Relaxed surfaces of IPb2NaO6 (Pa-3)

Miller indices refer to the conventional cell with roughly a = 8.3 Å. A slab's termination, or an adsorbate's site, needn't be the most stable one. Unless it was free, the lattice is the bulk crystal's, which may come from another functional.

A (111) slab (12 I, 12 Na, 72 O and 24 Pb atoms), relaxed in r2SCAN with the first 44 atoms held:
120
Lattice="11.7826 0 0 5.8913 10.204 0 0 0 29.2507" pbc="T T F"
Na 0 0 12.22
Na 5.891 0 12.22
Na 2.946 5.102 12.22
Na 8.837 5.102 12.22
Pb 8.548 1.534 13.305
Pb 2.946 2.035 13.305
O 10.617 4.081 13.31
Pb 6.181 6.636 13.305
O 14.722 7.155 13.31
O 10.008 9.173 13.31
O 13.243 3.904 13.546
O 8.542 6.988 13.546
O 13.563 9.517 13.546
O 6.186 1.879 13.556
O 4.425 3.907 13.556
O 7.062 4.418 13.556
O 11.789 1.712 13.792
Pb 11.783 6.803 13.777
O 7.371 9.343 13.792
O 16.188 9.353 13.792
I 5.891 3.401 14.625
I 11.783 3.401 14.625
I 8.837 8.503 14.625
I 14.728 8.503 14.625
Pb 0 0 15.474
O 11.777 5.091 15.459
O 10.303 7.664 15.459
O 13.268 7.653 15.459
O 4.72 2.385 15.695
O 7.357 2.895 15.695
O 10.323 2.899 15.704
O 5.596 4.924 15.695
O 15.893 7.49 15.704
O 9.132 10.019 15.704
Pb 5.602 0.167 15.946
O 12.948 2.722 15.94
Pb 8.837 4.768 15.946
Pb 3.235 5.269 15.946
O 7.666 7.834 15.94
O 14.734 9.852 15.94
Na 2.946 1.701 17.03
Na 8.837 1.701 17.03
Na 5.891 6.803 17.03
Na 11.783 6.803 17.03
Na 11.8 3.325 7.611
Na 14.804 8.554 7.603
O 8.478 0.367 8.421
O 1.959 2.625 8.469
O 12.11 5.299 8.538
O 7.104 7.217 8.456
O 12.925 7.874 8.553
O 10.27 7.343 8.688
O 10.297 2.395 8.809
Pb 8.712 5.579 8.757
O 2.857 0.056 8.912
Pb 14.587 4.86 8.898
O 4.461 7.653 8.913
Pb 12.037 10.141 8.881
O 4.553 2.223 9.014
O 7.622 2.829 9.015
Pb 6.055 10.138 9.013
O 5.473 5.139 9.05
I 11.803 6.8 9.606
I 8.887 1.65 9.733
I 2.931 1.687 9.777
I 5.865 6.819 9.786
Pb 5.953 3.375 10.541
O 10.118 0.463 10.571
O 13.328 6.244 10.641
O 6.274 8.484 10.65
O 1.297 1.197 10.66
O 10.633 5.776 10.726
O 11.593 8.354 10.729
O 7.466 0.869 10.795
O 2.941 3.323 10.802
O 7.301 5.996 10.777
Pb 9.117 8.695 10.985
Pb 11.487 3.51 11.121
Pb 14.766 8.234 11.125
O 3.896 0.856 11.202
O 9.174 2.882 11.178
O 4.693 6.438 11.233
O 2.707 3.928 18.033
O 6.334 9.127 18.017
O 6.833 1.008 18.087
O 8.503 3.874 18.074
Pb 8.641 8.391 18.073
Pb 11.991 3.346 18.218
O 11.815 8.748 18.308
Pb 14.573 8.659 18.306
Pb 6.07 3.273 18.447
O 4.273 0.697 18.622
O 4.445 5.886 18.617
O 10.298 5.858 18.585
O 13.571 6.375 18.573
O 10.409 0.889 18.707
O 7.63 6.306 18.73
O 1.314 1.325 18.847
I 5.905 0.034 19.469
I 14.694 5.094 19.499
I 5.998 10.171 19.533
I 8.831 5.064 19.559
O 16.536 8.856 20.102
O 10.04 3.781 20.212
O 13.116 4.439 20.247
O 13.428 9.687 20.167
O 4.015 3.807 20.318
Pb 11.792 6.636 20.28
O 7.361 4.246 20.38
O 7.466 9.376 20.365
Pb 3.09 1.461 20.469
O 5.864 1.625 20.457
Pb 5.496 6.775 20.535
Pb 9.361 1.632 20.719
O 10.738 9.353 20.706
O 14.997 6.317 20.866
O 11.549 1.012 21.036
O 9.206 6.209 20.953
Na 8.968 8.299 21.53
Na 5.806 3.422 21.679

A (110) slab (8 I, 8 Na, 48 O and 16 Pb atoms), relaxed in r2SCAN with the first 32 atoms held:
80
Lattice="8.3316 0 0 0 11.7826 0 0 0 26.5889" pbc="T T F"
Pb 6.453 2.946 11.532
O 1.86 5.897 11.527
I 0 0 11.822
Na 4.166 0 11.822
O 1.86 0.295 11.816
Pb 2.287 2.656 11.822
I 0 5.891 11.822
Na 4.166 5.891 11.822
Pb 6.044 9.126 11.822
O 6.471 11.488 11.828
O 6.471 5.885 12.117
Pb 1.878 8.837 12.111
O 0.213 7.351 12.993
O 0.204 10.317 12.987
O 8.119 1.171 13.282
O 3.953 1.775 13.307
O 0.204 4.726 13.288
O 4.37 10.002 13.301
O 4.37 4.412 13.602
O 4.379 7.377 13.596
Pb 6.044 5.891 14.478
O 2.305 8.843 14.472
Pb 6.453 0.289 14.767
O 6.026 2.651 14.773
Na 0 2.946 14.767
I 4.166 2.946 14.767
O 2.305 3.241 14.761
Pb 1.878 5.602 14.767
Na 0 8.837 14.767
I 4.166 8.837 14.767
Pb 2.287 0 15.057
O 6.026 8.831 15.062
O 4.388 4.14 7.401
O 4.234 10.063 7.448
O 4.088 1.422 7.923
O 4.083 7.28 7.972
Pb 5.701 11.559 8.444
Pb 5.76 5.726 8.454
Na 0.051 2.878 8.946
I 4.171 3.014 8.858
O 2.304 3.251 8.947
I 4.122 8.885 8.91
O 2.24 9.079 8.89
Pb 2.103 11.436 9.049
O 6.053 3 9.109
Na 8.24 8.757 9.099
O 5.989 9.027 9.076
Pb 2.125 5.741 9.212
O 4.232 4.745 9.89
O 4.109 10.638 9.931
O 8.172 7.012 10.36
O 0.245 10.61 10.364
O 4.092 2.056 10.497
O 4.079 7.981 10.534
O 8.135 1.452 10.649
O 8.18 4.396 10.669
O 3.969 1.494 15.94
O 4.014 10.333 15.92
O 8.258 0.89 16.092
O 8.245 6.747 16.055
O 4.411 4.118 16.225
O 4.006 7.716 16.229
O 8.275 4.09 16.658
O 0.066 9.983 16.699
Pb 6.291 8.987 17.377
Pb 6.268 3.292 17.54
O 1.824 5.701 17.513
Na 4.074 5.972 17.49
O 1.888 11.728 17.48
Na 4.216 0.067 17.643
O 6.47 11.477 17.642
O 6.406 5.65 17.699
I 8.287 5.843 17.679
I 0.005 11.714 17.731
Pb 1.535 3.17 18.145
Pb 1.595 9.002 18.135
O 8.249 7.448 18.617
O 8.254 1.524 18.666
O 0.068 4.665 19.141
O 0.222 10.588 19.188

A (111) slab (12 I, 12 Na, 72 O and 24 Pb atoms), relaxed in r2SCAN with the first 40 atoms held:
120
Lattice="11.7826 0 0 5.8913 10.204 0 0 0 28.1662" pbc="T T F"
O 4.726 0.68 12.226
Pb 12.072 3.234 12.22
O 8.831 3.753 12.226
O 4.117 5.771 12.226
Pb 8.548 8.336 12.22
Pb 14.728 8.837 12.22
O 7.351 0.502 12.462
O 10.317 0.506 12.472
O 1.171 1.017 12.472
O 2.651 3.586 12.462
O 7.672 6.115 12.462
O 6.186 8.681 12.472
Pb 5.891 3.401 12.693
O 13.262 5.941 12.708
O 10.297 5.952 12.708
O 11.789 8.515 12.708
I 0 0 13.541
I 5.891 0 13.541
I 2.946 5.102 13.541
I 8.837 5.102 13.541
O 5.885 1.689 14.374
O 4.412 4.263 14.374
O 7.377 4.252 14.374
Pb 11.783 6.803 14.389
O 11.488 1.523 14.61
O 10.002 4.089 14.62
O 15.023 6.618 14.62
O 16.503 9.187 14.61
O 7.357 9.698 14.61
O 10.323 9.702 14.62
Pb 2.946 1.367 14.862
Pb 9.126 1.868 14.862
O 13.557 4.433 14.856
O 8.843 6.451 14.856
Pb 5.602 6.97 14.862
O 12.948 9.524 14.856
Na 5.891 3.401 15.946
Na 11.783 3.401 15.946
Na 8.837 8.503 15.946
Na 14.728 8.503 15.946
O 6.103 1.845 7.209
O 4.438 3.996 7.209
O 7.133 4.362 7.209
Pb 8.484 1.671 7.258
Pb 3.096 2.021 7.258
Pb 6.094 6.512 7.258
O 13.216 3.567 7.621
O 8.263 7.179 7.621
O 13.868 9.662 7.621
O 10.526 4.36 7.781
Pb 11.783 6.803 7.753
O 14.526 6.936 7.781
O 10.295 9.112 7.781
O 11.225 1.779 8.163
I 5.891 3.401 8.242
O 16.412 8.831 8.163
O 7.711 9.797 8.163
I 11.782 3.441 8.825
I 8.872 8.484 8.825
I 14.694 8.483 8.825
O 4.571 2.467 9.28
O 7.36 2.725 9.28
O 5.742 5.012 9.28
Pb 5.79 0.057 9.423
Pb 8.838 4.986 9.423
Pb 3.046 5.161 9.423
O 12.33 5.177 9.482
O 10.101 7.142 9.482
O 12.917 8.09 9.482
Pb 0 0 9.569
O 12.955 2.638 10.099
O 7.589 7.87 10.099
O 14.803 9.901 10.099
O 10.492 3.366 10.207
O 15.404 7.403 10.207
O 9.452 9.638 10.207
Na 3.076 1.642 10.962
Na 8.823 1.843 10.962
Na 5.775 6.719 10.962
Na 11.783 6.803 11.04
Pb 14.499 4.971 16.843
Pb 8.838 5.366 16.843
Pb 12.011 10.071 16.843
O 8.527 0.349 17.227
O 1.93 2.645 17.227
O 7.217 7.21 17.227
Pb 0 0 17.363
O 2.853 0.115 17.432
O 10.256 2.413 17.432
O 4.565 7.676 17.432
O 12.068 5.253 17.473
O 10.298 7.331 17.473
O 12.982 7.824 17.473
O 4.541 2.242 17.695
O 7.57 2.812 17.695
O 5.562 5.15 17.695
I 2.916 1.702 18.552
I 8.85 1.674 18.552
I 5.907 6.828 18.552
I 11.783 6.803 18.573
O 10.166 0.517 19.246
O 1.256 1.141 19.246
Pb 5.891 3.401 19.199
Pb 11.612 3.472 19.178
Pb 14.752 8.321 19.178
O 6.251 8.546 19.246
Pb 8.983 8.615 19.178
O 7.528 1.012 19.638
O 3.004 3.178 19.638
O 10.662 5.733 19.604
O 7.142 6.013 19.638
O 13.269 6.367 19.604
O 11.417 8.308 19.604
O 3.832 0.641 19.799
O 9.312 2.998 19.799
O 4.53 6.565 19.799
Na 5.834 0.059 20.471
Na 8.815 5.023 20.471
Na 3.025 5.122 20.471
Na 0 0 20.628

A (100) slab (8 I, 8 Na, 48 O and 16 Pb atoms), relaxed in r2SCAN with the first 36 atoms held:
80
Lattice="8.3316 0 0 0 8.3316 0 0 0 31.5009" pbc="T T F"
O 8.127 0.213 12.021
Pb 2.287 1.878 12.003
O 4.37 4.379 12.021
Pb 1.878 6.044 12.003
O 1.86 0.204 13.668
O 3.953 2.305 13.677
O 2.305 4.37 13.668
O 0.213 6.471 13.677
I 0 0 13.881
Na 4.166 0 13.881
Na 0 4.166 13.881
I 4.166 4.166 13.881
O 8.119 1.86 14.085
O 6.026 3.962 14.094
O 4.379 6.026 14.085
O 6.471 8.127 14.094
O 3.962 3.953 15.742
O 0.204 8.119 15.742
Pb 6.453 2.287 15.759
Pb 6.044 6.453 15.759
Pb 2.287 2.287 16.169
O 8.127 3.953 16.186
Pb 1.878 6.453 16.169
O 4.37 8.119 16.186
O 3.953 1.86 17.843
O 1.86 3.962 17.834
O 0.213 6.026 17.843
O 2.305 8.127 17.834
Na 0 0 18.047
I 4.166 0 18.047
I 0 4.166 18.047
Na 4.166 4.166 18.047
O 6.026 0.204 18.26
O 8.119 2.305 18.251
O 6.471 4.37 18.26
O 4.379 6.471 18.251
O 0.676 0.628 7.707
Pb 7.018 1.718 7.736
Pb 2.281 2.235 7.727
O 8.057 3.828 7.79
Pb 1.755 6.951 7.792
O 3.914 8.265 7.852
O 1.821 3.945 9.365
O 0.12 6.039 9.398
O 3.621 1.873 9.583
I 8.301 4.188 9.609
I 4.117 0.024 9.699
O 5.966 0.517 9.662
Na 4.116 4.23 9.731
O 2.281 7.879 9.842
O 8.055 2.286 9.862
O 4.561 6.553 9.881
Na 0.008 8.262 9.892
O 6.443 4.314 9.957
O 0.245 4.375 11.48
O 4.156 0.299 11.57
Pb 6.411 1.936 11.617
Pb 6.081 6.011 11.558
Pb 6.306 1.97 19.803
O 3.992 0.236 19.911
O 0.202 4.368 19.915
Pb 6.053 5.99 19.985
Pb 2.364 1.9 20.347
O 4.233 4.467 20.295
O 7.904 0.201 20.371
Pb 2.025 5.961 20.435
O 1.821 0.025 21.783
O 4.147 2.314 21.832
O 2.332 4.253 22.032
O 6.147 4.284 22.094
I 8.298 8.27 22.13
I 4.201 4.149 22.189
Na 4.216 0.064 22.313
Na 0.089 3.809 22.253
O 0.217 6.444 22.335
O 4.332 6.086 22.355
O 6.541 7.993 22.676
O 0.016 1.586 22.849
Pb 6.098 5.847 23.827
O 4.346 4.042 23.994

A (210) slab (12 I, 12 Na, 72 O and 24 Pb atoms), relaxed in r2SCAN with the first 42 atoms held:
120
Lattice="8.3316 0 0 0 18.6299 0 0 0 26.9127" pbc="T T F"
O 6.471 1.764 11.306
O 6.026 11.079 11.306
O 0.204 0.294 12.051
Pb 6.044 4.932 12.051
O 3.962 9.609 12.051
Pb 6.453 14.247 12.051
Pb 1.878 4.566 12.234
O 8.127 9.211 12.25
Pb 2.287 13.881 12.234
O 4.37 18.526 12.25
O 0.213 2.878 12.601
O 3.953 12.193 12.601
O 6.471 7.17 12.804
O 6.026 16.485 12.804
I 0 7.452 12.891
Na 4.166 7.452 12.891
Na 0 16.767 12.891
I 4.166 16.767 12.891
O 1.86 7.734 12.979
O 2.305 17.049 12.979
O 4.379 2.711 13.182
O 8.119 12.026 13.182
Pb 6.044 1.023 13.548
O 0.204 5.693 13.533
Pb 6.453 10.338 13.548
O 3.962 15.008 13.533
Pb 1.878 0.657 13.731
O 4.37 5.295 13.732
Pb 2.287 9.972 13.731
O 8.127 14.61 13.732
O 2.305 3.825 14.477
O 1.86 13.14 14.477
O 8.119 8.101 14.647
O 4.379 17.416 14.647
Na 0 3.726 14.754
I 4.166 3.726 14.754
I 0 13.041 14.754
Na 4.166 13.041 14.754
O 3.953 8.666 14.862
O 0.213 17.981 14.862
O 6.026 3.627 15.032
O 6.471 12.942 15.032
O 4.148 4.63 7.62
O 0.017 13.945 7.62
Pb 6.132 3.155 8.184
O 4.754 7.27 8.204
Pb 6.365 12.47 8.184
O 7.743 16.585 8.204
Pb 2.634 2.827 8.507
Pb 1.532 12.142 8.507
O 4.545 1.849 8.795
O 7.953 11.164 8.795
O 2.331 6.277 8.922
O 1.835 15.592 8.922
I 4.133 5.765 9.086
I 0.033 15.08 9.086
Na 0.08 5.526 9.296
Na 4.085 14.841 9.296
O 8.173 0.753 9.49
O 5.936 5.231 9.497
O 4.325 10.068 9.49
O 6.561 14.546 9.497
Pb 5.913 8.48 9.808
Pb 6.585 17.795 9.808
O 8.088 3.416 9.987
O 4.409 12.731 9.987
O 3.575 4.29 10.15
O 0.591 13.605 10.15
Pb 2.201 8.216 10.303
Pb 1.965 17.531 10.303
O 4.208 6.876 10.714
O 8.289 16.191 10.714
O 1.876 1.953 10.76
O 2.29 11.268 10.76
I 0.002 1.888 11.001
Na 4.202 1.904 11.035
I 4.164 11.203 11.001
Na 8.296 11.219 11.035
O 0.259 6.815 11.138
O 3.907 16.13 11.138
O 3.958 2.174 15.804
Pb 6.215 6.893 15.752
O 0.208 11.489 15.804
Pb 6.282 16.208 15.752
O 0.068 1.801 15.864
Pb 2.333 6.503 15.937
O 4.098 11.116 15.864
Pb 1.833 15.818 15.937
O 3.973 4.784 16.305
O 0.193 14.099 16.305
O 5.989 9.23 16.444
O 6.508 18.545 16.444
I 0.042 0.026 16.625
O 1.938 0.14 16.638
I 4.124 9.341 16.625
Na 8.312 9.284 16.551
O 2.228 9.455 16.638
Na 4.185 18.599 16.551
O 0.1 4.104 17.135
O 4.066 13.419 17.135
Pb 6.423 2.803 17.216
O 4.081 7.558 17.214
Pb 6.075 12.118 17.216
O 0.085 16.873 17.214
Pb 1.93 2.416 17.353
O 8.081 7.136 17.364
Pb 2.236 11.731 17.353
O 4.417 16.451 17.364
O 6.43 5.262 18.104
O 1.799 5.726 18.138
O 6.067 14.577 18.104
O 2.367 15.041 18.138
O 8.307 0.893 18.243
O 4.19 10.208 18.243
I 8.272 5.576 18.305
I 4.225 14.891 18.305
Na 4.198 5.765 18.544
Na 8.3 15.08 18.544
O 8.287 5.416 20.064
O 4.21 14.731 20.064
